Relaxed structures: I4/mmm Ca4As2O(001) on I41/amd ZrSiO4(110)

4 cells of Ca4As2O(001) on 3 of ZrSiO4(110), with [100] along [1-10]; the film is strained by +3.1% and −0.8% in the plane and −0.3% along its normal. The learned potential PET-MAD placed the film on the substrate, for up to three pairs of terminations. DFT then relaxed up to 6 Å on each side of the interface, with the rest of the substrate held and the rest of the film rigid, and the same atoms of each slab alone.

The interface (24 As, 48 Ca, 108 O, 24 Si and 24 Zr atoms), relaxed in r2SCAN+rVV10:
228
Lattice="-7.8639 5.0422 0 -0.9175 -10.0844 0 0 0 53.76" pbc="T T F"
O -2.27 -8.991 6.568
O -1.866 -6.146 6.554
O -4.586 -3.949 6.568
O -4.182 -1.104 6.554
O -6.901 1.093 6.568
O -6.497 3.938 6.554
Si -2.075 -7.565 7.356
Si -4.39 -2.522 7.356
Si -6.706 2.52 7.356
Zr -6.01 -5.044 7.599
Zr -0.462 -5.044 7.599
Zr -2.777 -0.002 7.599
O -3.428 -7.848 8.299
O -0.733 -7.268 8.313
O -5.744 -2.806 8.299
O -3.048 -2.226 8.313
O -8.059 2.237 8.299
O -5.364 2.816 8.313
O -4.563 -5.456 9.008
O -7.46 -4.624 8.999
O -1.912 -4.624 8.999
O -6.878 -0.414 9.008
O -1.33 -0.414 9.008
O -4.227 0.418 8.999
Zr -7.165 -2.52 9.828
Zr -1.617 -2.52 9.828
Zr -3.932 2.522 9.828
Si -3.234 -5.042 9.856
Si -5.55 0.001 9.856
Si -0.001 0.001 9.856
O -1.053 -8.723 10.716
O -3.094 -6.405 10.711
O -3.369 -3.68 10.716
O -5.409 -1.363 10.711
O -5.684 1.362 10.716
O -7.724 3.679 10.711
O -5.868 -6.407 11.311
O -6.145 -3.678 11.308
O -0.597 -3.678 11.308
O -8.183 -1.365 11.311
O -2.635 -1.365 11.311
O -2.912 1.364 11.308
Zr -2.075 -7.563 12.176
Si -6.007 -5.042 12.176
Si -0.459 -5.042 12.176
Zr -4.391 -2.521 12.176
Si -2.774 0 12.176
Zr -6.706 2.521 12.176
O -7.311 -5.481 13.038
O -1.763 -5.481 13.038
O -4.703 -4.604 13.038
O -4.078 -0.438 13.038
O -7.018 0.438 13.038
O -1.47 0.438 13.038
O -3.545 -7.125 13.65
O -8.469 -2.959 13.65
O -2.921 -2.96 13.65
O -5.861 -2.083 13.65
O -0.312 -2.083 13.65
O -5.236 2.083 13.65
Zr -3.233 -5.042 14.512
Si -7.165 -2.521 14.512
Si -1.616 -2.521 14.512
Zr -5.548 0 14.512
Zr 0 0 14.512
Si -3.932 2.521 14.512
O -4.995 -6.195 15.373
O -7.019 -3.889 15.373
O -1.471 -3.889 15.373
O -7.311 -1.153 15.373
O -1.762 -1.153 15.373
O -3.786 1.153 15.373
O -1.929 -8.932 15.986
O -2.221 -6.195 15.986
O -4.245 -3.889 15.986
O -4.537 -1.153 15.986
O -6.56 1.153 15.986
O -6.852 3.889 15.986
Si -2.075 -7.563 16.847
Zr -6.007 -5.042 16.847
Zr -0.459 -5.042 16.847
Si -4.391 -2.521 16.847
Zr -2.774 0 16.847
Si -6.706 2.521 16.847
O -3.38 -8.002 17.708
O -0.771 -7.125 17.708
O -5.695 -2.959 17.708
O -3.086 -2.083 17.708
O -8.01 2.083 17.708
O -5.402 2.959 17.708
O -4.537 -5.481 18.321
O -7.477 -4.604 18.321
O -1.929 -4.604 18.321
O -6.853 -0.438 18.321
O -1.304 -0.438 18.321
O -4.244 0.438 18.321
Si -3.233 -5.042 19.183
Zr -7.165 -2.521 19.183
Zr -1.616 -2.521 19.183
Si -5.548 0 19.183
Si 0 0 19.183
Zr -3.932 2.521 19.183
O -1.073 -8.714 20.028
O -3.089 -6.418 20.034
O -3.377 -3.666 20.034
O -5.392 -1.37 20.028
O -5.688 1.363 20.06
O -7.724 3.68 20.06
O -5.866 -6.413 20.677
O -6.219 -3.661 20.664
O -0.6 -3.671 20.677
O -8.111 -1.381 20.664
O -2.633 -1.358 20.677
O -2.915 1.358 20.677
Zr -2.073 -7.611 21.506
Si -6.054 -5.032 21.506
Zr -4.393 -2.473 21.506
Si -8.275 -0.01 21.506
Si -2.774 0 21.566
Zr -6.706 2.521 21.571
O -1.766 -5.541 22.269
O -4.699 -4.543 22.268
O -7.333 -5.507 22.39
O -4.096 -0.414 22.408
O -1.451 0.414 22.407
O -6.996 0.464 22.39
O -3.505 -7.191 23.02
O -8.523 -3.002 23.021
O -2.96 -2.893 23.02
O -5.806 -2.039 23.02
O -0.233 -2.165 23.176
O -5.315 2.165 23.174
Zr -3.233 -5.042 23.582
Si -7.165 -2.52 23.823
Zr -8.763 -5.046 23.909
Zr -5.565 0.004 23.909
Si -4.827 -7.522 23.982
Si -1.639 -2.562 23.984
O -6.882 -3.934 24.533
O -7.446 -1.108 24.535
O -4.815 -5.973 24.574
O -1.655 -4.111 24.576
O -1.717 -1.109 24.712
O -3.831 1.11 24.712
Ca -0.89 -5.669 26.35
Ca -5.574 -4.415 26.347
Ca -2.771 0.002 26.489
As -8.543 -4.587 26.948
As -5.779 -0.457 26.948
Ca -6.701 2.521 27.05
As -4.511 -6.964 27.428
As -1.937 -3.118 27.431
Ca -2.498 -8.159 29.24
Ca -3.954 -1.925 29.239
Ca -3.226 -5.041 29.293
Ca -7.158 -2.52 29.283
Ca -0.844 -1.226 29.411
Ca -4.691 1.228 29.41
O -6.699 2.522 29.358
O -1.216 -6.321 29.451
Ca -6.34 -5.694 29.496
O -5.237 -3.762 29.452
O -2.768 0.001 29.496
Ca -7.975 0.653 29.496
As -4.438 -6.932 31.425
As -8.37 -4.411 31.425
As -2.013 -3.151 31.425
As -5.945 -0.63 31.425
Ca -1.261 -6.301 31.955
Ca -5.193 -3.78 31.955
Ca -2.768 0.001 31.955
Ca -6.7 2.522 31.955
Ca -4.439 -6.931 34.368
Ca -8.371 -4.41 34.368
Ca -2.014 -3.149 34.368
Ca -5.946 -0.628 34.368
As -1.262 -6.303 34.898
As -5.194 -3.782 34.898
As -2.77 -0.001 34.898
As -6.701 2.521 34.898
Ca -2.474 -8.193 36.99
O -4.44 -6.931 36.987
Ca -6.406 -5.671 36.99
Ca -3.227 -5.041 36.988
O -8.372 -4.41 36.987
O -2.015 -3.149 36.987
Ca -7.159 -2.52 36.988
Ca -3.981 -1.89 36.99
Ca -0.802 -1.259 36.988
O -5.947 -0.628 36.987
Ca -7.913 0.631 36.99
Ca -4.734 1.262 36.988
As -1.259 -6.302 39.08
As -5.191 -3.781 39.08
As -2.767 0.001 39.08
As -6.699 2.522 39.08
Ca -4.44 -6.932 39.61
Ca -8.372 -4.411 39.61
Ca -2.015 -3.15 39.61
Ca -5.947 -0.629 39.61
Ca -1.261 -6.301 42.022
Ca -5.193 -3.779 42.022
Ca -2.768 0.002 42.022
Ca -6.7 2.523 42.022
As -4.441 -6.934 42.553
As -8.373 -4.412 42.553
As -2.016 -3.152 42.553
As -5.948 -0.631 42.553
Ca -2.474 -8.196 44.63
Ca -6.406 -5.675 44.63
Ca -3.23 -5.043 44.644
Ca -7.161 -2.522 44.644
Ca -3.981 -1.893 44.63
Ca -0.805 -1.262 44.644
Ca -7.913 0.628 44.63
Ca -4.737 1.259 44.644
O -1.262 -6.302 44.684
O -5.194 -3.781 44.684
O -2.77 0.001 44.684
O -6.701 2.522 44.684
As -4.44 -6.937 46.736
As -8.372 -4.416 46.736
As -2.015 -3.155 46.736
As -5.947 -0.634 46.736
Ca -1.262 -6.295 47.133
Ca -5.194 -3.773 47.133
Ca -2.769 0.008 47.133
Ca -6.701 2.529 47.133

The strained slab of I4/mmm Ca4As2O(001) alone (24 As, 48 Ca and 12 O atoms), relaxed in r2SCAN+rVV10:
84
Lattice="-7.8639 5.0422 0 -0.9175 -10.0844 0 0 0 33.6" pbc="T T F"
Ca -6.7 2.527 6.649
Ca -1.256 -6.291 6.651
Ca -5.193 -3.769 6.651
Ca -2.761 0.013 6.65
As -4.436 -6.934 7.047
As -8.368 -4.413 7.049
As -2.007 -3.153 7.047
As -5.944 -0.631 7.048
O -1.257 -6.3 9.094
Ca -3.225 -5.04 9.136
O -5.188 -3.779 9.09
Ca -7.156 -2.518 9.139
Ca -0.798 -1.257 9.139
O -2.762 0.002 9.091
Ca -4.732 1.263 9.135
O -6.697 2.524 9.093
Ca -2.47 -8.19 9.159
Ca -6.401 -5.671 9.155
Ca -3.973 -1.89 9.156
Ca -7.911 0.635 9.162
As -4.434 -6.931 11.243
As -8.366 -4.41 11.243
As -2.009 -3.149 11.243
As -5.941 -0.628 11.243
Ca -1.257 -6.3 11.773
Ca -5.189 -3.779 11.773
Ca -2.764 0.003 11.773
Ca -6.696 2.524 11.773
Ca -4.435 -6.929 14.185
Ca -8.367 -4.408 14.185
Ca -2.01 -3.148 14.185
Ca -5.942 -0.626 14.185
As -1.258 -6.302 14.716
As -5.19 -3.781 14.716
As -2.766 0.001 14.716
As -6.697 2.522 14.716
Ca -2.47 -8.191 16.808
O -4.436 -6.929 16.804
Ca -6.402 -5.67 16.808
Ca -3.223 -5.039 16.806
O -8.368 -4.408 16.804
O -2.011 -3.147 16.804
Ca -7.155 -2.518 16.806
Ca -3.977 -1.888 16.808
Ca -0.798 -1.258 16.806
O -5.943 -0.626 16.804
Ca -7.909 0.633 16.808
Ca -4.73 1.263 16.806
As -1.255 -6.301 18.897
As -5.187 -3.779 18.897
As -2.763 0.002 18.897
As -6.695 2.523 18.897
Ca -4.436 -6.93 19.427
Ca -8.368 -4.409 19.427
Ca -2.011 -3.148 19.427
Ca -5.943 -0.627 19.427
Ca -1.257 -6.299 21.84
Ca -5.189 -3.778 21.84
Ca -2.764 0.004 21.84
Ca -6.696 2.525 21.84
As -4.437 -6.932 22.371
As -8.369 -4.411 22.371
As -2.012 -3.15 22.371
As -5.944 -0.629 22.371
Ca -2.47 -8.194 24.447
Ca -6.402 -5.673 24.447
Ca -3.977 -1.891 24.447
Ca -7.909 0.63 24.447
O -1.258 -6.3 24.501
Ca -3.226 -5.042 24.461
O -5.19 -3.779 24.501
Ca -7.157 -2.521 24.461
Ca -0.801 -1.26 24.461
O -2.766 0.002 24.501
Ca -4.733 1.261 24.461
O -6.697 2.524 24.501
As -4.436 -6.935 26.553
As -8.368 -4.414 26.553
As -2.011 -3.154 26.553
As -5.943 -0.633 26.553
Ca -1.258 -6.293 26.951
Ca -5.19 -3.772 26.951
Ca -2.765 0.01 26.951
Ca -6.697 2.531 26.951
